Relaxed point defects in TeBa2Be2O3 (R32)

Each is one defect in a periodic cell, named by the atoms that it adds and removes. Nearby atoms may have rearranged, and its site needn't be the most stable one. Unless it was free, the lattice is the bulk crystal's, which may come from another functional.

Ba in place of one O atom (Ba13Be12O17Te6, charge -1, atomic moments summing to 1 μB), loosely relaxed in r2SCAN:
48
Lattice="4.9937 -8.6493 0 -2.4968 -7.2077 7.8833 -7.4905 -1.4415 -7.8833" pbc="T T T"
Ba -4.979 -2.88 -5.933
Ba -2.455 -7.107 -5.781
O -5.948 -9.828 -3.963
O -0.96 -9.709 -3.956
O -3.481 -8.854 -3.958
Be -5.009 -5.758 -3.98
O -5.95 -4.541 -4.003
O -3.085 -2.838 -3.998
Be -2.458 -9.996 -3.908
Be -5.007 -8.613 -3.875
O -5.573 -7.184 -3.932
Be -7.452 -4.274 -3.943
Be -2.532 -4.283 -3.902
O -2.934 -11.46 -3.802
Be 0.012 -8.527 -3.848
O -0.473 -7.071 -3.804
O -3.494 -5.485 -3.834
Ba -0.056 -11.53 -2.204
Ba -7.586 -7.173 -2.118
Ba -2.51 -7.157 -1.99
Ba -5.001 -11.567 -1.922
Te -5.168 -8.667 -0.275
Te -0.007 -8.705 -0.057
Te -4.97 -17.202 0.02
Te -2.485 -13.087 0.005
Te -2.434 -4.214 -0.004
Te 2.438 -4.423 0.125
Ba -0.059 -11.617 1.619
Ba -2.997 -9.905 1.969
Ba -4.753 -6.263 1.956
Ba -0.097 -5.917 2.08
Ba 2.781 -9.886 2.169
O -0.966 -3.972 3.801
Be 2.526 -12.929 3.872
O -0.986 -16.049 4.034
Be -2.478 -12.818 4.018
O 1.515 -11.758 3.952
O -3.51 -11.681 3.979
Be 0.066 -8.818 4.027
Be -5.054 -8.616 4.04
O -2.892 -5.762 3.979
O -0.985 -12.416 4.123
O -3.552 -8.341 4.089
O -0.994 -7.686 4.124
Be -2.464 -7.255 4.051
Be 0.075 -11.288 4.337
Ba 0.038 -14.333 5.816
Ba -2.396 -10.03 5.867

Ba in place of one Te atom (Ba13Be12O18Te5, charge +2), loosely relaxed in r2SCAN:
48
Lattice="4.9937 -8.6493 0 -2.4968 -7.2077 7.8833 -7.4905 -1.4415 -7.8833" pbc="T T T"
Ba -2.515 -7.193 -5.911
Ba -4.963 -2.891 -5.511
O -2.99 -11.478 -4.178
O -3.563 -5.473 -4.153
Be -2.495 -10.037 -4.024
O -3.505 -8.886 -4.006
Be -5.031 -8.657 -4.008
O -5.573 -7.216 -4.023
O -0.554 -7.228 -4.031
Be -5.042 -5.781 -4.038
Be -7.522 -4.264 -4.037
Be -2.564 -4.348 -4.003
Be -0.004 -8.643 -3.852
O -0.994 -9.815 -3.797
O -6.053 -4.633 -3.759
O -2.982 -2.88 -3.754
Ba -4.835 -11.592 -2.214
Ba -2.523 -7.271 -2.132
Ba -7.332 -6.643 -2.144
Ba -0.445 -3.219 -2.118
Ba -0.034 -11.465 -1.873
Ba -7.925 -9.835 -1.268
Te -5.117 -8.641 -0.016
Te -0.03 -8.584 0.045
Te 2.347 -4.226 0.028
Te -2.553 -12.79 0.098
Te -2.689 -4.485 0.052
Ba 2.52 -10.126 1.93
Ba -0.119 -5.786 2.036
Ba -0.128 -14.412 2.128
Ba -2.549 -9.99 2.079
Be -2.537 -12.998 3.842
Be 2.402 -12.923 3.84
O -3.567 -11.857 3.785
Be -0.012 -8.621 3.838
O 1.505 -8.429 3.836
O -1.08 -3.939 3.828
O 1.424 -11.735 3.906
O -3.057 -5.733 3.937
O -0.986 -16.117 4.043
O -1.055 -12.663 4.037
Be -0.087 -11.464 4.053
O -0.633 -10.005 4.143
Be -4.974 -8.618 4.061
O -3.453 -8.368 4.094
O -0.94 -7.387 4.141
Be -2.489 -7.156 4.089
Ba 0.028 -14.376 5.868

Ba in place of one Te atom (Ba13Be12O18Te5, charge +4), loosely relaxed in r2SCAN:
48
Lattice="4.9937 -8.6493 0 -2.4968 -7.2077 7.8833 -7.4905 -1.4415 -7.8833" pbc="T T T"
Ba -2.617 -7.006 -5.748
Ba -4.713 -2.953 -5.321
O -3.046 -11.472 -4.326
O -5.495 -7.178 -4.22
Be -2.505 -10.06 -4.076
Be -5.05 -5.728 -4.053
O -3.586 -5.352 -4.058
Be -7.552 -4.249 -4.133
O -3.498 -8.887 -4.019
Be -5.022 -8.643 -4.017
O -0.59 -7.248 -3.953
O -0.99 -9.86 -3.89
O -6.049 -9.776 -3.879
Be -0.013 -8.667 -3.882
Be -2.502 -4.315 -3.892
O -6.09 -4.623 -3.776
O -2.871 -2.858 -3.575
Ba -7.264 -6.737 -2.374
Ba -4.873 -11.521 -2.1
Ba -2.529 -7.273 -2.056
Ba -0.043 -11.507 -1.806
Ba -8.488 -9.396 -0.511
Te -7.616 -12.602 -0.056
Te -5.279 -8.653 -0.042
Te 0.027 -8.536 -0.03
Te -2.518 -4.319 -0.037
Te -2.572 -13.082 0.081
Ba 0.001 -5.646 1.827
Ba -2.522 -10.06 1.868
Ba 2.191 -10.208 2.148
Ba -4.942 -5.855 2.063
O -3.571 -11.886 3.626
Be -2.561 -13.044 3.727
O -0.551 -10.084 3.736
O -1.06 -3.969 3.685
O -1.081 -12.691 3.908
Be -0.071 -11.532 3.925
O -3.421 -8.37 3.906
O -0.978 -16.125 3.972
Be 2.474 -12.988 3.979
O 1.419 -11.869 4.067
Be -0.035 -8.694 4.15
Be -4.93 -8.597 4.063
Be -2.452 -7.262 4.3
O -2.88 -5.8 4.293
O -1.057 -7.722 4.906
Ba -2.685 -10.418 5.473
Ba -0.148 -14.203 5.745

Ba in place of one Te atom (Ba13Be12O18Te5, charge -2, atomic moments summing to 1.3 μB), relaxed in r2SCAN:
48
Lattice="4.9937 -8.6493 0 -2.4968 -7.2077 7.8833 -7.4905 -1.4415 -7.8833" pbc="T T T"
Ba -2.559 -7.159 -5.873
Ba -4.861 -2.875 -5.579
O -5.509 -7.211 -4.101
Be -4.989 -8.666 -4.006
Be -4.997 -5.771 -3.958
Be -2.495 -10.09 -3.89
O -3.472 -8.895 -3.929
Be -0.017 -8.666 -3.865
O -0.537 -7.216 -3.948
O -3.492 -5.494 -3.92
Be -7.514 -4.301 -3.921
O -3.052 -11.522 -3.826
O -6.006 -4.624 -3.765
Be -2.489 -4.342 -3.85
O -2.963 -2.885 -3.722
O -0.994 -9.838 -3.635
Ba -7.406 -7.069 -2.256
Ba -5.068 -11.536 -2.087
Ba -2.448 -7.317 -2.074
Ba -0.01 -11.517 -1.885
Ba -9.324 -8.863 -0.074
Te -5.105 -8.71 -0.082
Te -2.565 -12.943 -0.013
Te -7.567 -12.756 -0.013
Te 0.025 -8.627 0.014
Te -2.59 -4.465 -0.02
Ba -0.019 -5.715 1.909
Ba -2.48 -10.083 1.977
Ba 2.569 -10.148 2.006
Ba -5.136 -5.897 2.014
O -3.466 -8.392 3.732
O -3.082 -5.756 3.73
Be 2.451 -12.971 3.806
O -0.992 -12.708 3.839
Be -0.011 -8.625 3.825
O -0.967 -7.412 3.768
Be -2.499 -7.182 3.847
O -1.021 -4.025 3.776
Be -2.499 -12.991 3.858
O -3.49 -11.813 3.858
O 1.484 -11.775 3.93
Be -0.03 -11.51 3.897
O -0.575 -10.067 3.875
O 1.517 -8.401 3.878
O -0.995 -16.152 3.968
Be -4.96 -8.635 3.984
Ba -2.64 -10.138 5.741
Ba 0.093 -14.337 5.833

Ba in place of one Te atom (Ba13Be12O18Te5, charge -4), loosely relaxed in r2SCAN:
48
Lattice="4.9937 -8.6493 0 -2.4968 -7.2077 7.8833 -7.4905 -1.4415 -7.8833" pbc="T T T"
Ba -2.492 -10.074 -7.862
Ba -2.564 -7.109 -5.829
Ba -4.963 -2.828 -5.83
O -5.52 -7.196 -4.024
Be -2.498 -10.085 -3.883
O -5.97 -9.814 -3.901
Be 0 -8.675 -3.907
Be -4.971 -8.64 -3.924
O -0.504 -7.223 -3.948
Be -5 -5.753 -3.926
O -5.982 -4.572 -3.911
Be -7.502 -4.31 -3.906
Be -2.496 -4.335 -3.884
O -3.002 -2.891 -3.866
O -3.062 -11.526 -3.806
O -3.458 -8.875 -3.801
O -3.489 -5.501 -3.792
O -0.974 -9.849 -3.723
Ba -7.451 -7.26 -2.077
Ba 0.024 -11.553 -1.983
Ba -5.039 -11.532 -1.991
Ba -2.411 -7.245 -2.005
Te -2.495 -12.985 -0.051
Te -4.939 -8.682 -0.038
Te 0.045 -8.661 0.021
Te -2.536 -4.371 0.019
Ba -2.468 -10.124 2
Ba -5.05 -5.848 1.987
Ba 0.034 -5.701 1.961
Ba 2.502 -10.136 2.064
O -3.456 -8.413 3.733
O -0.967 -7.438 3.745
O -0.981 -12.704 3.792
O -3.066 -5.769 3.773
O -0.982 -16.15 3.889
Be -2.491 -12.988 3.862
Be 2.487 -12.994 3.89
O -3.489 -11.823 3.887
Be -0.002 -11.526 3.919
O -0.526 -10.081 3.909
Be -4.963 -8.658 3.897
Be 0 -8.628 3.877
Be -2.494 -7.206 3.862
O -0.989 -4.065 3.897
O 1.507 -11.801 3.984
Ba -0.017 -14.342 5.817
Ba -2.536 -10.102 5.842
Te -0.024 -11.486 7.86

Ba in place of one Te atom (Ba13Be12O18Te5, charge +3, atomic moments summing to 0.2 μB), loosely relaxed in r2SCAN:
48
Lattice="4.9937 -8.6493 0 -2.4968 -7.2077 7.8833 -7.4905 -1.4415 -7.8833" pbc="T T T"
Ba -2.531 -7.139 -5.851
Ba -4.911 -2.909 -5.469
O -2.983 -11.477 -4.233
O -3.574 -5.444 -4.159
Be -7.525 -4.262 -4.052
Be -2.487 -10.043 -4.032
O -3.496 -8.892 -3.999
Be -5.022 -8.663 -3.983
O -5.552 -7.217 -4.036
O -0.553 -7.234 -3.992
Be -5.044 -5.777 -4.042
Be -2.561 -4.341 -3.996
O -0.985 -9.827 -3.817
Be 0.001 -8.652 -3.847
O -6.063 -4.642 -3.749
O -2.96 -2.878 -3.718
Ba -4.796 -11.6 -2.18
Ba -7.286 -6.62 -2.182
Ba -2.523 -7.284 -2.091
Ba -0.428 -3.3 -2.148
Ba -0.031 -11.472 -1.851
Ba -7.928 -9.854 -1.292
Te -5.143 -8.641 -0.004
Te 2.368 -4.205 0.023
Te -2.546 -12.83 0.128
Te -0.014 -8.592 0.074
Te -2.668 -4.467 0.067
Ba 2.442 -10.175 2.006
Ba -0.114 -5.771 2.035
Ba -0.108 -14.408 2.134
Ba -2.56 -9.987 2.077
O -3.577 -11.873 3.742
Be -2.544 -13.007 3.832
Be -0.018 -8.605 3.841
O -1.094 -3.926 3.843
Be 2.395 -12.923 3.887
O 1.5 -8.427 3.922
O -0.979 -16.12 4.044
O 1.412 -11.736 3.952
O -3.067 -5.729 4.014
O -1.075 -12.645 4.068
Be -0.097 -11.452 4.077
O -0.639 -9.991 4.138
Be -4.96 -8.613 4.114
O -0.94 -7.368 4.149
Be -2.49 -7.148 4.122
O -3.44 -8.364 4.202
Ba -0.042 -14.342 5.852

Ba in place of one Te atom (Ba13Be12O18Te5, charge +1, atomic moments summing to 0.8 μB), loosely relaxed in r2SCAN:
48
Lattice="4.9937 -8.6493 0 -2.4968 -7.2077 7.8833 -7.4905 -1.4415 -7.8833" pbc="T T T"
Ba -2.516 -7.219 -5.973
Ba -4.867 -2.892 -5.49
O -3.497 -8.889 -4.069
O -5.546 -7.217 -4.086
O -0.552 -7.239 -4.08
Be -5.021 -5.778 -4.064
O -3.534 -5.485 -4.147
O -3.036 -11.49 -4.031
Be -2.504 -10.059 -3.986
Be -5.026 -8.669 -4.026
Be -2.53 -4.36 -4.001
Be -7.524 -4.268 -4.003
Be -0.009 -8.658 -3.874
O -6.036 -4.635 -3.757
O -1.004 -9.822 -3.732
O -2.949 -2.894 -3.749
Ba -2.499 -7.289 -2.163
Ba -5.01 -11.572 -2.121
Ba -7.231 -6.657 -2.139
Ba -0.008 -11.481 -1.857
Ba -8.508 -9.39 -0.795
Te -5.136 -8.686 -0.076
Te 0.022 -8.554 0.002
Te -2.653 -4.497 -0.012
Te 2.331 -4.128 0.012
Te -2.545 -12.754 0.091
Ba 2.498 -10.158 2
Ba -2.523 -9.961 2.033
Ba -5.13 -5.82 2.047
Ba -0.12 -5.801 2.04
O -3.535 -11.852 3.731
Be -2.53 -13.014 3.77
Be 2.429 -12.959 3.812
O -3.047 -5.771 3.784
O -1.056 -3.971 3.786
O 1.438 -11.781 3.924
O 1.501 -8.426 3.865
O -0.987 -16.143 4.012
O -1.044 -12.693 3.969
Be -0.074 -11.49 3.954
O -0.626 -10.047 3.958
Be -0.019 -8.625 3.994
Be -4.957 -8.629 4.09
Be -2.475 -7.159 4.116
O -3.439 -8.37 4.16
O -0.947 -7.401 4.318
Ba -2.769 -10.473 5.734
Ba 0.042 -14.308 5.804

Ba in place of one Te atom (Ba13Be12O18Te5, charge -1, atomic moments summing to 1 μB), loosely relaxed in r2SCAN:
48
Lattice="4.9937 -8.6493 0 -2.4968 -7.2077 7.8833 -7.4905 -1.4415 -7.8833" pbc="T T T"
Ba -7.463 -1.526 -7.74
Ba -2.524 -7.074 -5.836
Ba -4.864 -2.821 -5.689
O -3.07 -11.518 -3.988
O -3.454 -8.874 -3.98
Be -4.977 -8.641 -3.964
O -5.52 -7.192 -3.979
Be -2.497 -10.085 -3.949
O -5.964 -9.824 -3.95
Be -0.009 -8.673 -3.909
O -0.524 -7.222 -3.932
Be -5.003 -5.743 -3.93
O -3.485 -5.497 -3.868
O -5.977 -4.555 -3.89
Be -7.497 -4.305 -3.933
Be -2.488 -4.337 -3.888
O -2.971 -2.884 -3.84
O -0.986 -9.853 -3.738
Ba -7.461 -7.223 -2.116
Ba -5.016 -11.558 -2.03
Ba 0.071 -11.532 -1.95
Ba -2.461 -7.266 -2.04
Te -2.501 -12.963 -0.071
Te -4.963 -8.71 -0.08
Te 0.036 -8.616 0.008
Te -2.498 -4.396 0
Ba -2.461 -10.1 1.938
Ba -5.039 -5.872 1.961
Ba 0.028 -5.737 2.01
Ba 2.387 -10.179 2.088
O -3.449 -8.405 3.704
Be -2.494 -12.997 3.831
O -0.986 -12.719 3.811
O -3.486 -11.823 3.831
O -0.523 -10.086 3.839
O -0.963 -7.44 3.831
O -3.061 -5.772 3.843
O -0.99 -16.152 3.874
Be 2.489 -12.996 3.885
Be -0.015 -11.535 3.903
Be -4.951 -8.639 3.919
Be 0.003 -8.633 3.859
Be -2.491 -7.207 3.87
O -0.989 -4.056 3.897
O 1.498 -11.81 3.965
Ba -2.588 -10.122 5.692
Ba -0.035 -14.339 5.766
Te -0.069 -11.373 7.853

Ba in place of one Te atom (Ba13Be12O18Te5, charge -3, atomic moments summing to 0.4 μB), loosely relaxed in r2SCAN:
48
Lattice="4.9937 -8.6493 0 -2.4968 -7.2077 7.8833 -7.4905 -1.4415 -7.8833" pbc="T T T"
Ba -2.56 -7.116 -5.834
Ba -4.912 -2.832 -5.806
O -5.508 -7.198 -3.999
Be -2.502 -10.092 -3.889
O -5.966 -9.827 -3.899
Be -4.971 -8.652 -3.93
Be -0.002 -8.677 -3.919
O -0.515 -7.223 -3.942
Be -5.003 -5.748 -3.937
O -3.488 -5.495 -3.852
O -5.983 -4.568 -3.9
Be -7.507 -4.307 -3.914
Be -2.493 -4.33 -3.878
O -2.999 -2.888 -3.87
O -3.075 -11.523 -3.822
O -0.977 -9.859 -3.771
O -3.452 -8.878 -3.832
Ba -7.423 -7.257 -2.083
Ba -5.039 -11.527 -2.015
Ba 0.03 -11.528 -1.993
Ba -2.43 -7.255 -2.034
Te -2.493 -12.955 -0.029
Te -4.916 -8.683 -0.023
Ba -9.94 -8.615 0.008
Te 0.009 -8.637 0.005
Te -2.539 -4.399 0.007
Te 2.458 -4.276 -0.003
Ba -2.461 -10.089 2.021
Ba -5.069 -5.875 1.974
Ba 0.032 -5.715 1.98
Ba 2.458 -10.152 2.062
O -0.989 -12.707 3.826
O -3.447 -8.413 3.793
O -0.964 -7.433 3.761
O -3.07 -5.777 3.788
O -0.978 -16.14 3.895
Be -2.499 -12.99 3.865
Be 2.487 -13.001 3.9
O -3.485 -11.815 3.905
Be -0.008 -11.528 3.933
O -0.524 -10.082 3.896
Be -4.96 -8.65 3.924
Be 0.003 -8.626 3.884
Be -2.487 -7.205 3.873
O -0.989 -4.067 3.896
O 1.499 -11.812 3.988
Ba -0.02 -14.335 5.797
Ba -2.549 -10.115 5.816

Be in place of one O atom (Ba12Be13O17Te6, charge -2, atomic moments summing to 0.8 μB), loosely relaxed in r2SCAN:
48
Lattice="4.9937 -8.6493 0 -2.4968 -7.2077 7.8833 -7.4905 -1.4415 -7.8833" pbc="T T T"
Te -5.016 -5.785 -7.73
Ba -2.512 -7.177 -5.778
Ba -4.976 -2.858 -5.751
O -5.916 -9.824 -3.979
O -5.515 -7.205 -3.957
Be -2.46 -10.073 -3.86
O -0.938 -9.798 -3.85
O -3.43 -8.874 -3.878
Be -4.955 -8.643 -3.912
Be 0.047 -8.61 -3.853
Be -4.996 -5.759 -3.903
O -2.994 -11.511 -3.792
O -0.493 -7.162 -3.85
O -3.482 -5.509 -3.822
O -5.948 -4.556 -3.838
Be -7.462 -4.309 -3.822
Be -2.546 -4.293 -3.783
O -3.087 -2.843 -3.83
Ba -7.514 -7.312 -2.099
Ba -5.148 -11.498 -2.002
Ba -2.477 -7.217 -1.974
Ba -0.016 -11.561 -1.855
Te -2.679 -13.126 -0.133
Te -2.34 -4.374 -0.071
Te -4.974 -17.276 0.029
Te 0.026 -8.668 0.036
Te -5.083 -8.487 -0.014
Ba -2.971 -10.328 1.896
Be -0.202 -10.206 1.928
Ba -0.033 -14.153 1.998
Ba 2.678 -10.24 2.07
Ba -0.007 -5.825 2.063
Be 0.074 -11.489 3.656
Be 0.075 -8.727 3.719
O -0.932 -16.033 3.935
Be 2.549 -13.003 3.93
Be -2.473 -7.285 3.921
O -2.955 -5.812 3.894
O -0.936 -4.059 3.873
Be -2.501 -12.91 4.033
O -3.531 -11.773 4.048
Be -4.998 -8.616 3.973
O -3.475 -8.441 3.953
O -0.96 -7.581 3.963
O -1.015 -12.541 4.094
O 1.538 -11.864 4.068
Ba 0.074 -14.312 5.805
Ba -2.34 -10.069 5.767

Be in place of one O atom (Ba12Be13O17Te6, charge -4), loosely relaxed in r2SCAN:
48
Lattice="4.9937 -8.6493 0 -2.4968 -7.2077 7.8833 -7.4905 -1.4415 -7.8833" pbc="T T T"
Te -2.477 -10.065 -7.844
Ba -4.963 -2.886 -5.873
Ba -2.53 -7.12 -5.833
O -5.513 -7.196 -3.987
O -8.442 -5.5 -3.98
Be -2.456 -10.074 -3.891
O -0.929 -9.827 -3.892
O -3.42 -8.864 -3.897
Be -4.942 -8.625 -3.863
Be 0.04 -8.632 -3.901
O -0.499 -7.189 -3.908
Be -4.998 -5.752 -3.905
O -5.956 -4.555 -3.88
Be -7.472 -4.3 -3.864
O -3.063 -2.854 -3.866
O -3.013 -11.506 -3.819
O -5.921 -9.789 -3.78
O -3.49 -5.507 -3.785
Be -2.535 -4.306 -3.82
Ba -7.461 -7.293 -2.051
Ba -2.45 -7.224 -1.977
Ba -0.004 -11.554 -1.918
Ba -5.069 -11.524 -1.932
Te -2.582 -13.144 -0.14
Te -2.4 -4.353 -0.065
Te -5.05 -8.495 0.003
Te -0.021 -8.708 0.089
Te 2.434 -4.372 0.058
Ba -2.937 -10.407 1.874
Ba -0.031 -14.25 1.995
Ba -0.032 -5.767 2.018
Ba 2.639 -10.237 2.065
Be -0.24 -10.035 2.124
Be 0.073 -11.565 3.611
Be 0.097 -8.605 3.743
O -0.934 -16.057 3.927
Be 2.53 -12.995 3.949
Be -4.986 -8.628 3.948
Be -2.472 -7.257 3.927
O -2.985 -5.796 3.875
Be -2.492 -12.945 4.032
O -3.462 -8.426 3.956
O -0.951 -7.498 4.023
O -1.003 -12.601 4.071
O -3.516 -11.802 4.084
O 1.529 -11.844 4.083
Ba 0.063 -14.368 5.83
Ba -2.432 -10.068 5.815

Be in place of one O atom (Ba12Be13O17Te6, charge +3, atomic moments summing to 0.4 μB), loosely relaxed in r2SCAN:
48
Lattice="4.9937 -8.6493 0 -2.4968 -7.2077 7.8833 -7.4905 -1.4415 -7.8833" pbc="T T T"
Ba -4.937 -2.921 -5.887
Ba -2.496 -7.27 -5.836
O -5.613 -7.361 -4.107
O -6.045 -4.738 -4.077
Be -2.494 -10.117 -3.971
O -0.996 -9.873 -3.983
Be -5.058 -8.771 -3.997
Be -5.037 -5.905 -4.033
O -3.533 -5.58 -3.958
O -2.975 -2.921 -4.01
O -2.983 -11.552 -3.864
O -3.573 -9.029 -3.92
Be -0.041 -8.688 -3.948
O -0.593 -7.263 -3.916
Be -2.525 -4.399 -3.915
Be -7.515 -4.343 -3.934
Ba -0.053 -11.615 -2.129
Ba -7.553 -7.158 -2.132
Ba -2.506 -7.224 -2.023
Ba 2.407 -7.601 -1.867
Ba -4.607 -11.365 -1.803
Te -2.605 -4.301 -0.081
Te -9.841 -8.682 -0.039
Te -5.043 -8.524 -0.009
Te -2.426 -13.024 0.073
Te 0.023 -8.663 0.585
Ba 2.886 -10.21 1.877
Ba 0.014 -5.357 1.853
Ba -0.079 -14.385 2.12
Ba -2.747 -10.133 2.055
Be -0.055 -8.178 3.189
O -1.066 -7.214 3.651
O 1.344 -8.636 3.825
O -1.139 -3.939 3.822
Be -5.009 -8.654 3.882
O -3.508 -8.263 3.948
Be -2.584 -7.014 3.914
O -1.034 -16.167 3.965
Be 2.377 -12.822 3.998
O -3.501 -11.852 3.977
Be 0.76 -10.049 3.96
Be -2.538 -13.044 4.051
O 1.36 -11.457 4.104
O -3.195 -5.575 4.109
O -1.034 -12.811 4.294
Be 0.014 -11.932 4.799
Ba -2.658 -10.065 5.792
Te 0.106 -11.54 7.376

Be in place of one O atom (Ba12Be13O17Te6, charge +1, atomic moments summing to 0.4 μB), loosely relaxed in r2SCAN:
48
Lattice="4.9937 -8.6493 0 -2.4968 -7.2077 7.8833 -7.4905 -1.4415 -7.8833" pbc="T T T"
Ba -2.519 -7.266 -5.809
Ba -5.003 -2.926 -5.846
Be -2.52 -10.126 -3.968
O -5.591 -7.316 -3.986
Be -5.031 -5.851 -3.989
O -6.025 -4.669 -3.952
O -3.039 -2.9 -3.967
O -3.053 -11.557 -3.943
O -1.013 -9.861 -3.946
O -3.54 -8.982 -3.934
Be -5.036 -8.74 -3.937
Be -0.042 -8.673 -3.892
O -0.59 -7.236 -3.916
O -3.519 -5.548 -3.919
Be -2.528 -4.356 -3.901
Be -7.522 -4.34 -3.929
Ba -0.01 -11.556 -2.058
Ba -7.512 -7.155 -2.08
Ba -2.513 -7.234 -2.045
Ba -4.697 -11.527 -1.725
Te -7.425 -13.009 0.014
Te -5.057 -8.636 -0.026
Te -2.523 -4.323 -0.04
Te -2.423 -13.042 0.109
Te -0.054 -8.654 0.075
Ba 2.67 -10.105 1.793
Ba -2.629 -10.081 2.026
Ba -0.013 -5.628 1.951
Ba -5.01 -5.87 2.07
Be -0.161 -8.474 3.732
O -1.073 -7.321 3.806
Be -2.566 -13.009 3.918
Be 2.419 -12.856 3.94
Be -0.13 -11.622 3.91
Be -5.021 -8.655 3.932
O 1.438 -8.572 3.868
O -3.512 -8.319 3.922
O -1.072 -4.022 3.92
O -1.026 -16.137 3.987
O -1.035 -12.763 3.955
O -3.499 -11.796 3.953
O 1.455 -11.528 3.972
Be -2.6 -7.078 3.952
O -3.166 -5.622 3.994
Be 0.887 -10.027 4.134
Ba -2.436 -10.102 5.836
Ba -0.093 -14.473 5.906
Te -2.433 -7.201 7.797

Be in place of one O atom (Ba12Be13O17Te6, charge -1, atomic moments summing to 0.4 μB), loosely relaxed in r2SCAN:
48
Lattice="4.9937 -8.6493 0 -2.4968 -7.2077 7.8833 -7.4905 -1.4415 -7.8833" pbc="T T T"
Te -5.005 -5.713 -7.784
Ba -2.526 -7.199 -5.753
Ba -4.975 -2.837 -5.716
O -5.943 -9.836 -3.958
O -5.519 -7.211 -3.982
Be -2.457 -10.071 -3.85
O -3.45 -8.894 -3.867
Be -4.971 -8.649 -3.904
O -0.493 -7.162 -3.865
Be -4.988 -5.768 -3.9
O -2.977 -11.516 -3.799
O -0.941 -9.789 -3.817
Be 0.047 -8.606 -3.843
O -3.475 -5.52 -3.832
O -5.94 -4.568 -3.826
Be -7.45 -4.314 -3.82
Be -2.542 -4.302 -3.778
O -3.077 -2.849 -3.806
Ba -7.523 -7.275 -2.119
Ba -5.058 -11.501 -2.032
Ba -2.466 -7.235 -1.991
Ba -0.022 -11.552 -1.852
Te -2.677 -13.115 -0.101
Te -5.101 -8.482 -0.059
Te -2.341 -4.359 -0.086
Te -9.961 -8.642 0.025
Te -0.005 -8.683 0.126
Ba -2.993 -10.296 1.889
Ba -0.038 -14.216 2.004
Be -0.217 -10.248 1.965
Ba 2.689 -10.253 2.083
Ba 0.01 -5.764 2.051
Be 0.097 -11.567 3.595
Be 0.068 -8.659 3.625
Be 2.543 -12.999 3.947
Be -2.476 -7.274 3.921
O -2.963 -5.804 3.897
O -0.943 -4.046 3.872
O -0.934 -16.042 3.955
Be -2.497 -12.912 4.015
O -3.524 -11.771 4.027
Be -4.996 -8.619 3.99
O -3.472 -8.437 3.953
O -0.959 -7.565 3.958
O -1.007 -12.554 4.1
O 1.54 -11.854 4.114
Ba -2.383 -10.085 5.737
Ba 0.075 -14.307 5.809

Be in place of one Te atom (Ba12Be13O18Te5, charge +2), relaxed in r2SCAN:
48
Lattice="4.9937 -8.6493 0 -2.4968 -7.2077 7.8833 -7.4905 -1.4415 -7.8833" pbc="T T T"
Te -5.037 -5.736 -7.847
Ba -2.507 -7.148 -5.756
Ba -4.845 -2.856 -5.814
O -0.931 -9.801 -4.058
Be 0.059 -8.616 -3.959
O -5.494 -7.19 -3.992
Be -4.958 -5.75 -4.021
O -5.946 -4.579 -4.027
Be -2.438 -10.051 -3.911
O -3.427 -8.876 -3.949
O -0.509 -7.182 -3.891
O -3.444 -5.485 -3.923
Be -7.451 -4.309 -3.906
Be -2.471 -4.282 -3.897
O -3.027 -2.853 -3.935
Be -4.941 -8.62 -3.842
O -2.94 -11.499 -3.747
O -5.931 -9.787 -3.728
Ba -0.137 -11.58 -2.133
Ba -7.355 -7.227 -2.142
Ba -2.412 -7.118 -2.039
Ba -4.962 -11.541 -1.837
Be 2.526 -10.056 -0.577
Te -2.516 -3.954 -0.066
Te -2.515 -13.131 0.022
Te 0.329 -8.807 -0.038
Te -4.902 -8.592 -0.03
Ba -2.412 -10.162 2.005
Ba -4.933 -5.761 2.01
Ba 0.005 -5.716 2.035
Ba 2.51 -10.102 2.458
O -0.961 -12.679 3.85
O -0.429 -10.072 3.847
O -3.418 -8.412 3.782
O -0.925 -16.068 3.862
Be -2.472 -12.95 3.888
O -3.455 -11.764 3.94
Be -4.946 -8.62 3.886
Be -2.46 -7.224 3.905
O -2.972 -5.775 3.917
O -0.951 -4.033 3.87
Be 2.539 -12.985 3.974
Be 0.037 -11.527 3.989
Be 0.058 -8.626 3.979
O -0.94 -7.46 4.001
O 1.538 -11.834 4.163
Ba 0.038 -14.304 5.731
Ba -2.449 -10.043 5.718

Be in place of one Te atom (Ba12Be13O18Te5, charge -2, atomic moments summing to 0.6 μB), loosely relaxed in r2SCAN:
48
Lattice="4.9937 -8.6493 0 -2.4968 -7.2077 7.8833 -7.4905 -1.4415 -7.8833" pbc="T T T"
Ba -2.507 -7.341 -5.913
Ba -5.086 -2.823 -5.903
Be -2.497 -10.091 -3.951
O -5.543 -7.212 -3.957
O -0.531 -7.201 -3.985
Be -4.986 -5.774 -3.987
O -5.961 -4.579 -3.972
O -3.036 -2.892 -3.967
O -0.981 -9.819 -3.865
O -3.486 -8.909 -3.894
Be -5.002 -8.651 -3.908
Be 0.004 -8.641 -3.908
O -3.464 -5.531 -3.943
Be -7.478 -4.327 -3.901
Be -2.492 -4.335 -3.92
O -3.02 -11.535 -3.832
Ba -5.002 -11.548 -2.06
Ba -0.014 -11.537 -2.099
Ba -2.476 -7.219 -2.108
Ba -7.578 -7.261 -1.992
Te -2.485 -12.938 0.009
Te -4.946 -8.657 -0.016
Te -0.001 -8.647 0.001
Te -2.534 -4.353 -0.032
Te 2.475 -4.333 -0.003
Ba 2.633 -10.051 2.004
Ba -5.031 -5.789 2.047
Ba -2.484 -10.101 2.097
Ba -0.018 -5.741 2.062
O -3.029 -5.757 3.807
O -0.98 -16.118 3.943
Be -2.485 -12.965 3.905
Be 2.5 -12.964 3.889
O -0.964 -12.722 3.895
O 1.523 -11.777 3.943
Be -4.997 -8.658 3.887
Be 0.004 -8.653 3.897
O -3.484 -8.384 3.864
O 1.522 -8.406 3.926
O -0.976 -7.468 3.852
Be -2.494 -7.2 3.943
O -0.974 -4.064 3.931
O -3.463 -11.776 3.977
Be 0.004 -11.53 3.971
O -0.543 -10.089 3.992
Ba 0.121 -14.459 5.882
Ba -2.509 -9.968 5.918
Be -2.486 -7.196 7.861
